Relaxed structures from a DFT study of interstitial H in amorphous InGaZnO4

They can include metastable forms and reference structures, such as a clean host or a free molecule. Learned potentials proposed many of the starting structures, and made any amorphous part.

A periodic cell (Ga24HIn24O96Zn24, charge +1), relaxed in HSE06:
169
Lattice="12.855 0 0 0 12.855 0 0 0 12.855" pbc="T T T"
O 5.53 7.479 0.158
O 0.682 7.633 0.222
O 11.157 8.678 0.274
In 2.664 7.815 0.372
O 8.273 7.366 0.515
O 2.71 9.858 0.69
O 0.873 3.977 0.975
In 7.964 11.531 0.991
Zn 7.87 3.333 1.078
Zn 11.258 10.464 1.106
O 0.209 11.25 1.089
Ga 5.873 0.723 1.201
Ga 6.683 8.58 1.229
In 5.137 5.785 1.343
Zn 4.298 11.02 1.326
Zn 0.516 0.43 1.429
In 11.734 4.133 1.415
Ga 10.223 1.098 1.515
Zn 2.522 3.003 1.535
O 9.85 2.96 1.639
Zn 12.329 7.492 1.67
O 11.19 6.011 1.762
O 4.388 1.667 1.857
Zn 9.421 6.671 1.899
O 6.601 4.509 1.996
O 3.41 6.862 2.021
O 5.254 9.483 2.149
O 2.743 12.001 2.138
O 6.162 11.989 2.075
O 7.052 1.887 2.229
O 7.878 9.772 2.305
O 9.114 12.766 2.366
O 11.734 0.791 2.534
O 1.583 1.648 2.643
O 3.746 4.253 2.605
In 1.517 10.443 2.699
O 6.191 6.972 2.916
O 10.634 10.484 3.008
In 5.486 3.032 3.107
O 0.38 8.554 3.069
O 8.902 5.24 3.364
Ga 2.931 5.651 3.381
O 9.92 7.82 3.439
In 3.271 0.612 3.47
Zn 4.604 8.171 3.506
Zn 9.739 3.475 3.643
O 11.795 3.674 3.586
Ga 9.173 9.46 3.55
Zn 8.04 0.874 3.679
O 1.175 6.03 3.709
In 6.257 10.741 3.733
Ga 7.099 5.613 3.799
O 2.801 9.281 3.876
Zn 11.126 12.217 3.868
Zn 11.92 9.45 4.147
In 0.167 1.908 4.152
O 0.171 11.144 4.199
Ga 1.685 7.845 4.312
O 4.461 11.969 4.497
Ga 0.002 4.889 4.556
O 4.449 1.996 4.654
O 3.466 6.852 4.725
O 8.904 2.233 4.806
O 6.37 4.18 4.774
In 9.861 6.375 4.907
O 7.084 12.527 4.913
O 5.396 9.328 5.045
O 8.09 9.79 4.988
O 1.805 0.622 5.24
O 12.052 0.495 5.293
O 1.036 3.534 5.255
Zn 3.663 10.387 5.285
O 7.78 6.655 5.407
O 11.802 5.995 5.527
In 5.38 0.47 5.819
O 11.07 8.991 5.776
O 9.97 11.884 5.827
Ga 0.576 11.98 5.813
Zn 4.872 3.61 5.925
H 2.217 1.079 5.993
O 1.219 8.099 6.073
Zn 8.133 11.432 6.115
In 6.933 8.487 6.217
O 2.12 11.055 6.335
In 7.943 2.923 6.526
O 9.482 4.844 6.467
Zn 10.573 0.827 6.583
O 3.49 4.683 6.594
Zn 12.291 7.702 6.636
In 3.827 6.78 6.842
Ga 10.78 10.515 6.757
Ga 1.9 3.804 6.896
O 5.853 2.242 6.968
Ga 7.988 5.786 7.145
Ga 1.904 9.464 7.142
O 5.841 6.957 7.24
O 12.399 11.197 7.311
O 8.8 1.234 7.45
O 3.776 9.125 7.369
Zn 11.333 5.176 7.481
O 7.073 10.356 7.524
O 11.84 1.848 7.686
O 2.458 2.169 7.659
O 4.699 12.673 7.667
O 0.605 4.771 7.752
O 8.273 7.372 8.033
O 7.401 4.297 8.086
O 11.366 7.025 8.1
O 9.766 10.091 8.216
Zn 0.79 1.372 8.302
In 5.085 10.714 8.256
In 4.439 1.798 8.561
O 2.803 6.815 8.633
O 1.188 9.215 8.764
Zn 6.607 7.22 9.055
In 9.964 8.076 9.137
Ga 8.568 1.095 9.239
Ga 11.37 2.668 9.229
Ga 8.231 10.651 9.158
O 11.115 4.464 9.3
O 1.018 12.572 9.334
In 1.181 5.847 9.406
In 12.615 10.595 9.478
In 3.062 8.606 9.704
Zn 2.753 12.045 9.8
O 6.916 1.659 9.858
O 4.73 3.436 9.882
O 3.78 10.517 9.862
O 6.47 11.184 9.921
O 8.911 12.266 9.995
O 0.076 2.141 10.141
O 9.846 2.097 10.051
In 6.792 3.822 10.1
O 5.346 8.218 10.113
O 4.082 0.654 10.334
O 8.33 9.134 10.285
O 11.28 9.134 10.415
O 6.612 5.904 10.574
O 1.92 4.399 10.707
O 12.641 6.592 10.741
Ga 11.146 5.514 10.819
O 11.751 12.076 10.79
In 6.084 0.035 11.02
Ga 0.258 0.43 11.017
O 9.726 6.675 10.954
Zn 6.367 9.534 11.042
Ga 3.591 3.907 11.253
O 3.2 7.323 11.335
O 0.833 9.767 11.264
Ga 5.023 6.76 11.371
Ga 10.089 12.368 11.468
Ga 12.489 8.316 11.667
Zn 9.773 2.832 11.849
O 1.94 12.399 11.795
In 0.628 3.271 11.897
Zn 8.141 5.97 11.893
O 8.084 3.921 12.001
Ga 3.327 0.745 12.106
O 11.364 4.089 12.067
In 9.318 8.891 12.138
O 4.558 5.087 12.256
O 2.944 2.508 12.374
O 10.094 1.003 12.55
O 0.193 1.336 12.628
Ga 1.443 10.793 12.601
O 7.203 0.389 12.709
O 7.18 9.83 12.709
O 9.731 11.029 12.726
O 4.677 12.578 12.762

A periodic cell (Ga24HIn24O96Zn24, charge +1), relaxed in r2SCAN:
169
Lattice="12.855 0 0 0 12.855 0 0 0 12.855" pbc="T T T"
O 5.47 7.526 0.196
O 11.241 8.624 0.346
O 8.249 7.433 0.431
O 0.822 7.737 0.369
In 2.824 7.932 0.448
O 2.937 10.009 0.617
Zn 4.721 10.82 0.883
In 7.965 11.604 0.909
O 0.902 4.034 0.972
O 0.176 11.064 1.03
Zn 7.901 3.33 1.053
Zn 11.214 10.446 1.085
Ga 5.845 0.77 1.161
Ga 6.67 8.645 1.161
In 11.757 4.142 1.427
In 5.158 5.796 1.4
Zn 0.711 0.488 1.487
Ga 10.329 1.097 1.494
O 9.872 2.946 1.634
Zn 2.506 3.104 1.601
O 11.166 6.042 1.655
Zn 12.377 7.469 1.725
O 4.378 1.73 1.846
Zn 9.416 6.739 1.862
O 8.046 9.72 1.938
O 6.675 4.533 2.02
O 3.454 6.921 2.118
O 6.194 12.051 2.078
O 7.04 1.908 2.175
O 2.248 12.254 2.156
O 5.328 9.48 2.276
O 9.152 12.799 2.356
O 11.861 0.723 2.454
O 3.804 4.315 2.645
In 1.327 10.517 2.763
O 1.602 1.898 2.896
O 6.193 6.975 2.978
O 10.59 10.519 2.981
In 5.529 3.069 3.128
O 0.283 8.572 3.165
In 3.268 0.702 3.378
O 8.938 5.367 3.375
O 9.945 7.9 3.392
Ga 9.088 9.502 3.394
Ga 2.975 5.688 3.47
Zn 4.616 8.168 3.549
Zn 7.978 0.887 3.6
Zn 9.724 3.61 3.584
O 11.766 3.743 3.587
O 1.197 6.048 3.729
Ga 7.136 5.646 3.833
O 2.717 9.354 3.815
In 6.141 10.846 3.758
Zn 11.019 12.258 3.788
Zn 11.72 9.366 4.177
In 0.054 1.895 4.317
Ga 1.663 7.878 4.309
O 12.781 11.155 4.354
O 4.336 12.052 4.453
O 4.427 2.042 4.645
Ga 0.008 4.906 4.58
O 8.761 2.355 4.671
H 10.159 1.635 4.756
O 6.399 4.218 4.838
O 3.484 6.941 4.78
O 7.952 9.893 4.781
O 11 1.106 4.918
O 7.032 12.593 4.916
In 9.893 6.527 4.963
O 5.301 9.416 5.115
Zn 3.597 10.417 5.214
O 0.972 3.55 5.34
O 7.802 6.757 5.41
O 11.819 6.025 5.556
In 5.303 0.515 5.842
O 0.852 0.634 5.847
O 10.931 8.785 5.835
Zn 4.833 3.631 5.932
Ga 0.57 11.713 5.992
O 9.98 11.773 5.989
O 1.226 8.101 6.08
Zn 8.102 11.473 6.078
In 6.894 8.537 6.181
O 2.191 10.963 6.412
In 7.901 2.967 6.499
O 3.448 4.72 6.532
O 9.466 4.915 6.474
Zn 12.358 7.644 6.702
Zn 10.52 0.663 6.799
Ga 10.714 10.325 6.827
In 3.876 6.764 6.909
O 5.814 2.28 6.976
Ga 1.879 3.812 6.954
Ga 7.924 5.827 7.151
Ga 1.995 9.345 7.21
O 5.93 6.913 7.258
O 8.702 1.211 7.408
O 12.36 10.955 7.368
Zn 11.318 5.151 7.499
O 3.836 9.015 7.47
O 7.11 10.328 7.477
O 11.805 1.714 7.717
O 4.658 12.664 7.675
Zn 0.857 1.133 7.827
O 2.477 2.277 7.806
O 0.573 4.816 7.763
O 7.396 4.31 8.099
O 8.324 7.366 8.093
O 11.515 6.977 8.217
In 5.083 10.696 8.225
O 9.77 9.978 8.34
In 4.407 1.855 8.586
O 2.841 6.773 8.702
O 1.192 9.105 8.793
Zn 6.669 7.274 9.105
Ga 8.547 1.097 9.219
Ga 11.439 2.616 9.242
In 10.02 7.99 9.168
Ga 8.228 10.618 9.198
O 1.004 12.541 9.228
O 11.139 4.427 9.326
In 1.152 5.869 9.433
In 12.669 10.535 9.536
Zn 2.75 12.064 9.714
O 6.899 1.663 9.839
In 3.072 8.595 9.788
O 4.743 3.482 9.921
O 3.787 10.536 9.866
O 6.476 11.203 9.851
O 9.855 2.071 10.023
O 8.94 12.255 9.954
In 6.808 3.828 10.114
O 5.336 8.203 10.116
O 0.094 2.14 10.186
O 4.064 0.665 10.324
O 8.243 9.143 10.415
O 11.293 9.069 10.528
O 6.633 5.925 10.6
O 1.931 4.434 10.736
O 11.802 12.033 10.812
Ga 11.179 5.465 10.863
O 12.675 6.556 10.889
In 6.055 0.038 10.989
Ga 0.292 0.44 10.967
O 9.752 6.647 10.973
Zn 6.285 9.576 11.033
Ga 3.595 3.942 11.286
O 0.94 9.706 11.272
Ga 5.034 6.742 11.391
O 3.211 7.293 11.399
Ga 10.119 12.342 11.427
O 1.944 12.381 11.714
Zn 9.789 2.795 11.826
Ga 12.607 8.278 11.772
In 0.66 3.246 11.911
Zn 8.145 5.959 11.908
O 8.116 3.921 11.996
In 9.533 8.781 12.046
Ga 3.278 0.772 12.078
O 11.359 4.042 12.094
O 4.609 5.079 12.31
O 2.939 2.536 12.405
O 10.104 0.963 12.534
Ga 1.508 10.797 12.612
O 9.68 10.962 12.641
O 7.192 0.458 12.668
O 0.266 1.294 12.66
O 6.473 10.182 12.783
O 4.651 12.64 12.766

A periodic cell (Ga24HIn24O96Zn24, charge +1), relaxed in HSE06:
169
Lattice="12.855 0 0 0 12.855 0 0 0 12.855" pbc="T T T"
O 5.552 7.488 0.2
O 11.245 8.625 0.339
O 8.275 7.427 0.408
O 0.806 7.696 0.359
In 2.787 7.921 0.435
O 2.947 9.987 0.6
Zn 4.727 10.798 0.861
In 7.978 11.617 0.898
Zn 7.885 3.325 1.045
O 0.873 4.01 0.974
O 0.179 11.051 1.049
Ga 6.702 8.692 1.078
Zn 11.211 10.444 1.083
Ga 5.844 0.749 1.168
In 11.74 4.153 1.427
In 5.195 5.801 1.421
Zn 0.692 0.492 1.497
Ga 10.311 1.112 1.491
O 9.863 2.956 1.641
Zn 2.482 3.116 1.623
O 11.158 6.038 1.707
Zn 12.375 7.467 1.732
O 4.378 1.708 1.853
Zn 9.401 6.734 1.873
O 8.097 9.716 1.858
O 6.665 4.502 2.02
O 3.478 6.925 2.076
O 6.208 12.029 2.072
O 7.023 1.894 2.177
O 2.226 12.249 2.168
O 5.387 9.455 2.258
O 11.842 0.736 2.442
O 9.142 12.812 2.351
O 3.794 4.312 2.653
In 1.299 10.529 2.788
O 1.593 1.891 2.921
O 10.57 10.526 2.979
In 5.516 3.061 3.113
O 6.113 6.866 3.114
O 0.264 8.582 3.178
In 3.261 0.699 3.36
O 8.919 5.362 3.414
Ga 2.98 5.716 3.431
O 9.894 7.91 3.397
Ga 9.062 9.515 3.367
Zn 4.615 8.169 3.533
Zn 7.961 0.883 3.606
Zn 9.722 3.608 3.605
O 11.768 3.742 3.583
O 1.205 6.058 3.676
O 2.696 9.355 3.786
In 6.109 10.853 3.756
Zn 11.022 12.272 3.766
Ga 7.136 5.611 3.937
Zn 11.698 9.386 4.171
In 0.052 1.916 4.339
Ga 1.647 7.883 4.314
O 12.761 11.175 4.357
O 4.315 12.055 4.438
Ga 0.013 4.93 4.537
O 4.421 2.029 4.632
O 8.752 2.346 4.694
O 7.903 9.886 4.735
H 10.161 1.633 4.759
O 3.436 6.955 4.765
O 10.999 1.111 4.915
O 6.41 4.139 4.865
In 9.927 6.538 4.946
O 6.995 12.598 4.932
O 5.277 9.425 5.089
Zn 3.568 10.414 5.191
O 0.941 3.579 5.351
O 11.88 6.118 5.465
O 7.84 6.713 5.5
In 5.255 0.502 5.839
O 10.923 8.822 5.83
O 0.82 0.643 5.858
Zn 4.793 3.619 5.915
Ga 0.543 11.725 5.996
O 9.95 11.776 6.015
O 1.242 8.128 6.092
In 6.847 8.509 6.145
Zn 8.075 11.444 6.064
O 2.163 10.975 6.378
In 7.789 2.875 6.481
O 3.434 4.734 6.526
O 9.655 4.964 6.473
Zn 12.351 7.678 6.676
Zn 10.494 0.685 6.797
Ga 10.706 10.341 6.84
Ga 1.871 3.832 6.948
In 3.82 6.788 6.88
O 5.746 2.261 6.995
Ga 8.154 5.766 7.203
O 5.834 7.003 7.226
Ga 1.986 9.385 7.223
O 8.674 1.202 7.421
O 12.352 10.961 7.386
Zn 11.409 5.179 7.515
O 3.82 9.065 7.472
O 7.092 10.29 7.458
O 11.793 1.706 7.736
O 4.634 12.656 7.667
Zn 0.845 1.132 7.84
O 2.46 2.295 7.801
O 0.599 4.844 7.789
O 7.464 4.269 8.056
O 11.516 7.019 8.2
O 8.324 7.282 8.189
In 5.098 10.706 8.212
O 9.746 9.951 8.326
In 4.356 1.848 8.597
O 2.833 6.796 8.69
O 1.245 9.175 8.833
Zn 6.584 7.179 9.036
Ga 8.56 1.095 9.23
Ga 11.443 2.624 9.248
In 10.024 7.988 9.178
Ga 8.246 10.622 9.204
O 1.032 12.545 9.246
O 11.165 4.433 9.338
In 1.196 5.862 9.467
In 12.676 10.539 9.561
Zn 2.767 12.03 9.75
In 3.134 8.595 9.764
O 6.504 11.23 9.823
O 6.921 1.659 9.862
O 4.75 3.456 9.935
O 3.847 10.528 9.878
O 8.971 12.259 9.948
O 9.858 2.086 10.019
In 6.814 3.803 10.095
O 5.358 8.172 10.127
O 0.091 2.145 10.198
O 4.077 0.661 10.332
O 8.269 9.178 10.441
O 11.293 9.072 10.522
O 6.617 5.875 10.577
O 1.948 4.427 10.763
O 11.812 12.048 10.804
Ga 11.2 5.47 10.863
O 12.688 6.566 10.869
In 6.059 0.037 10.989
Ga 0.312 0.44 10.961
O 9.778 6.649 10.976
Zn 6.309 9.58 10.983
Ga 3.615 3.934 11.311
O 0.903 9.725 11.311
Ga 5.05 6.734 11.409
O 3.238 7.323 11.401
Ga 10.136 12.351 11.428
O 1.965 12.37 11.725
Zn 9.793 2.809 11.818
Ga 12.603 8.28 11.771
In 0.663 3.24 11.917
Zn 8.15 5.96 11.864
O 8.113 3.915 11.983
In 9.547 8.785 12.049
Ga 3.285 0.772 12.085
O 11.368 4.055 12.103
O 4.601 5.092 12.33
O 2.957 2.531 12.417
O 10.109 0.973 12.532
O 0.309 1.285 12.648
Ga 1.514 10.801 12.636
O 9.693 10.979 12.639
O 7.184 0.441 12.668
O 6.464 10.202 12.741
O 4.659 12.643 12.765

A periodic cell (Ga24HIn24O96Zn24, charge +1), relaxed in r2SCAN:
169
Lattice="12.855 0 0 0 12.855 0 0 0 12.855" pbc="T T T"
O 5.44 7.522 0.175
O 0.868 7.807 0.401
In 2.883 7.964 0.444
O 11.27 8.672 0.35
O 8.26 7.454 0.451
O 2.997 10.039 0.52
Zn 4.757 10.827 0.89
In 7.925 11.533 0.935
O 0.819 3.926 0.985
O 0.211 11.065 1.022
Ga 5.866 0.779 1.133
Zn 11.231 10.474 1.141
Zn 7.986 3.381 1.179
In 5.118 5.773 1.339
Ga 6.659 8.541 1.284
In 11.677 4.141 1.49
O 11.157 6.073 1.474
Zn 0.683 0.369 1.571
Ga 10.22 1.029 1.563
Zn 2.456 3.065 1.611
Zn 12.372 7.484 1.717
O 4.349 1.732 1.784
O 9.873 2.873 1.755
Zn 9.397 6.673 1.88
O 6.643 4.554 1.954
O 3.477 6.915 2.12
O 7.953 9.732 2.109
O 6.115 12.044 2.059
O 2.302 12.204 2.104
O 7.012 1.913 2.155
O 5.271 9.475 2.284
O 11.795 0.567 2.372
O 9.031 12.766 2.397
O 3.742 4.29 2.577
O 6.308 7.069 2.822
In 1.355 10.488 2.761
O 1.564 1.807 2.887
O 10.588 10.527 3.017
In 5.503 3.082 3.09
O 0.285 8.564 3.169
In 3.301 0.659 3.333
O 8.929 5.233 3.299
O 9.964 7.83 3.407
Ga 3.007 5.674 3.471
Ga 9.135 9.445 3.454
O 11.798 3.81 3.614
Zn 4.641 8.14 3.559
Zn 7.908 0.906 3.655
Ga 7.139 5.644 3.721
O 1.228 6.045 3.734
In 6.194 10.798 3.736
O 2.731 9.323 3.821
Zn 9.935 3.1 3.911
Zn 10.957 12.319 3.888
Zn 11.764 9.413 4.194
Ga 1.669 7.86 4.309
O 12.837 11.177 4.341
In 0.066 1.891 4.362
O 4.333 12.014 4.443
O 4.423 2.002 4.61
Ga 0.056 4.921 4.628
O 10.921 1.372 4.722
O 8.3 2.499 4.695
O 6.071 4.442 4.663
O 3.534 6.912 4.783
In 9.879 6.309 4.861
O 8.037 9.864 4.866
O 7.01 12.528 4.929
O 5.362 9.378 5.112
Zn 3.646 10.369 5.218
O 1.029 3.55 5.345
O 7.814 6.693 5.374
O 11.819 6.042 5.553
In 5.278 0.479 5.829
O 10.965 8.894 5.847
O 0.876 0.619 5.86
Zn 4.777 3.621 5.867
O 10.052 11.875 5.893
Ga 0.622 11.694 5.989
O 1.228 8.068 6.077
Zn 8.165 11.484 6.074
In 6.974 8.514 6.186
O 2.228 10.924 6.415
O 9.502 4.89 6.524
Zn 10.502 0.921 6.556
In 7.833 2.908 6.635
O 3.456 4.711 6.609
Zn 12.303 7.687 6.651
Ga 10.742 10.437 6.812
In 3.933 6.744 6.921
O 5.759 2.278 6.957
Ga 1.878 3.829 6.994
Ga 7.933 5.82 7.133
Ga 2.016 9.299 7.2
O 5.99 6.908 7.284
O 8.725 1.173 7.432
O 12.399 10.991 7.38
Zn 11.319 5.176 7.521
O 3.866 8.989 7.455
O 7.152 10.336 7.492
O 11.811 1.789 7.685
O 4.646 12.644 7.68
Zn 0.839 1.149 7.777
O 2.455 2.283 7.836
O 0.541 4.811 7.762
O 7.387 4.324 8.131
O 8.382 7.366 8.067
In 5.127 10.671 8.22
O 11.622 6.997 8.259
O 9.811 10.035 8.329
In 4.391 1.878 8.564
O 2.829 6.78 8.684
O 1.206 9.084 8.788
Zn 6.745 7.292 9.127
In 10.067 8.011 9.145
Ga 8.606 1.077 9.244
Ga 11.46 2.652 9.233
Ga 8.246 10.615 9.198
O 1.053 12.551 9.167
O 11.166 4.458 9.376
In 1.066 5.975 9.38
In 12.667 10.501 9.513
Zn 2.823 12.101 9.586
O 6.956 1.681 9.847
In 3.099 8.598 9.772
O 3.791 10.545 9.832
O 4.741 3.473 9.923
O 6.493 11.181 9.871
O 9.905 2.061 10.042
O 8.943 12.247 10.005
O 5.37 8.213 10.104
O 0.097 2.141 10.225
In 6.801 3.834 10.159
O 4.096 0.67 10.285
O 8.278 9.131 10.399
O 11.304 9.076 10.53
O 6.655 5.932 10.615
O 1.886 4.501 10.679
Ga 0.354 0.402 10.826
O 11.818 12.044 10.774
Ga 11.17 5.485 10.927
In 6.106 0.043 10.973
O 12.672 6.571 10.954
O 9.748 6.667 10.982
Zn 6.325 9.557 11.073
Ga 3.537 3.967 11.227
O 0.937 9.748 11.258
Ga 5.032 6.748 11.364
O 3.213 7.307 11.383
Ga 10.142 12.313 11.451
O 1.912 12.47 11.722
Zn 9.755 2.799 11.826
Ga 12.633 8.312 11.804
In 0.634 3.338 11.877
Zn 8.151 5.969 11.943
Ga 3.321 0.797 12.024
O 8.132 3.928 12.04
O 11.341 4.018 12.121
In 9.553 8.765 12.054
O 2.819 2.532 12.322
O 4.581 5.068 12.253
O 10.265 0.97 12.555
Ga 1.54 10.831 12.588
O 7.252 0.414 12.665
O 0.105 1.224 12.669
H 11.973 1.204 12.694
O 9.69 10.966 12.682
O 4.693 12.671 12.706
O 6.518 10.112 12.834

A periodic cell (Ga24HIn24O96Zn24, charge +1), relaxed in HSE06:
169
Lattice="12.855 0 0 0 12.855 0 0 0 12.855" pbc="T T T"
O 5.491 7.502 0.17
O 11.266 8.665 0.339
O 8.282 7.44 0.427
O 0.858 7.775 0.378
In 2.853 7.963 0.425
O 3.006 10.025 0.5
Zn 4.767 10.805 0.869
In 7.92 11.523 0.927
O 0.792 3.898 0.985
O 0.213 11.035 1.044
Ga 5.867 0.764 1.141
Zn 11.22 10.47 1.141
Zn 7.978 3.384 1.188
In 5.133 5.784 1.335
Ga 6.676 8.55 1.257
Ga 10.195 1.015 1.542
In 11.661 4.136 1.493
O 11.17 6.063 1.549
Zn 0.658 0.372 1.59
Zn 2.429 3.073 1.637
Zn 12.387 7.481 1.714
O 4.343 1.714 1.789
O 9.876 2.862 1.758
Zn 9.405 6.694 1.884
O 6.617 4.541 1.954
O 8.005 9.699 2.031
O 3.485 6.919 2.08
O 6.12 12.03 2.061
O 2.268 12.199 2.127
O 6.987 1.915 2.162
O 11.755 0.526 2.338
O 5.31 9.473 2.282
O 8.996 12.771 2.375
O 3.725 4.296 2.58
O 6.29 7.045 2.843
In 1.32 10.501 2.797
O 1.557 1.799 2.916
O 10.571 10.531 3.02
In 5.475 3.082 3.075
O 0.276 8.572 3.18
In 3.298 0.652 3.318
O 8.905 5.261 3.288
Ga 2.999 5.702 3.436
O 9.951 7.849 3.43
Ga 9.112 9.456 3.438
Zn 4.645 8.144 3.543
O 11.82 3.793 3.611
Zn 7.883 0.9 3.651
Ga 7.129 5.632 3.734
O 1.228 6.059 3.712
In 6.152 10.816 3.748
O 2.712 9.327 3.803
Zn 9.99 3.025 3.935
Zn 10.994 12.313 3.886
Zn 11.731 9.402 4.183
Ga 1.66 7.87 4.318
In 0.114 1.909 4.424
O 12.817 11.186 4.364
O 4.312 12.02 4.439
O 4.412 1.996 4.6
Ga 0.056 4.939 4.601
O 10.988 1.352 4.737
O 8.349 2.461 4.727
O 6.093 4.394 4.659
In 9.884 6.297 4.835
O 3.515 6.92 4.763
O 7.981 9.867 4.823
O 6.975 12.536 4.942
O 5.339 9.382 5.101
Zn 3.62 10.367 5.205
O 1.022 3.588 5.366
O 7.825 6.678 5.407
O 11.833 6.078 5.501
In 5.243 0.482 5.824
O 0.898 0.614 5.888
Zn 4.766 3.626 5.854
O 10.972 8.929 5.856
O 10.028 11.876 5.913
Ga 0.608 11.696 6.011
O 1.237 8.073 6.089
Zn 8.144 11.466 6.056
In 6.941 8.502 6.162
O 2.207 10.913 6.4
O 9.582 4.914 6.513
Zn 10.499 0.922 6.566
In 7.78 2.862 6.628
O 3.46 4.73 6.605
Zn 12.291 7.698 6.635
Ga 10.741 10.454 6.828
In 3.91 6.764 6.898
O 5.723 2.272 6.964
Ga 1.885 3.861 7.004
Ga 8.043 5.799 7.138
Ga 2.013 9.307 7.215
O 5.938 6.96 7.253
O 8.726 1.19 7.448
O 12.391 11.009 7.411
Zn 11.356 5.201 7.53
O 3.861 9.018 7.46
O 7.134 10.316 7.483
O 11.82 1.787 7.696
O 4.64 12.646 7.67
Zn 0.851 1.151 7.803
O 2.453 2.313 7.844
O 0.57 4.852 7.787
O 7.413 4.312 8.096
O 8.366 7.329 8.108
O 11.582 7.028 8.236
In 5.136 10.689 8.214
O 9.786 10.025 8.317
In 4.365 1.871 8.57
O 2.84 6.798 8.675
O 1.248 9.129 8.823
Zn 6.682 7.228 9.078
In 10.049 8.02 9.144
Ga 11.47 2.652 9.236
Ga 8.25 10.622 9.198
O 1.073 12.557 9.192
Ga 8.62 1.083 9.254
O 11.186 4.455 9.371
In 1.125 5.964 9.416
In 12.671 10.499 9.534
Zn 2.827 12.074 9.636
In 3.152 8.598 9.753
O 3.832 10.538 9.836
O 6.976 1.683 9.865
O 4.749 3.448 9.939
O 6.508 11.206 9.858
O 9.912 2.077 10.037
O 8.96 12.253 9.997
In 6.806 3.822 10.14
O 5.387 8.196 10.113
O 0.096 2.141 10.243
O 4.107 0.667 10.291
O 8.297 9.16 10.415
O 11.301 9.077 10.518
O 6.642 5.896 10.596
O 1.901 4.493 10.71
Ga 0.357 0.399 10.836
O 11.818 12.052 10.765
Ga 11.188 5.494 10.902
O 12.684 6.584 10.921
In 6.111 0.048 10.976
O 9.765 6.668 10.97
Zn 6.35 9.561 11.047
Ga 3.554 3.952 11.248
O 0.904 9.77 11.287
Ga 5.045 6.746 11.372
O 3.234 7.33 11.379
Ga 10.146 12.312 11.448
O 1.916 12.471 11.742
Zn 9.767 2.815 11.817
Ga 12.624 8.317 11.794
In 0.633 3.333 11.883
Zn 8.16 5.965 11.907
Ga 3.327 0.795 12.03
O 8.132 3.924 12.034
O 11.351 4.043 12.118
In 9.557 8.765 12.054
O 2.826 2.526 12.328
O 4.572 5.08 12.26
O 10.261 0.973 12.541
Ga 1.539 10.833 12.613
O 7.24 0.396 12.67
O 0.099 1.216 12.671
H 11.972 1.202 12.696
O 9.691 10.972 12.677
O 4.699 12.678 12.706
O 6.509 10.116 12.817
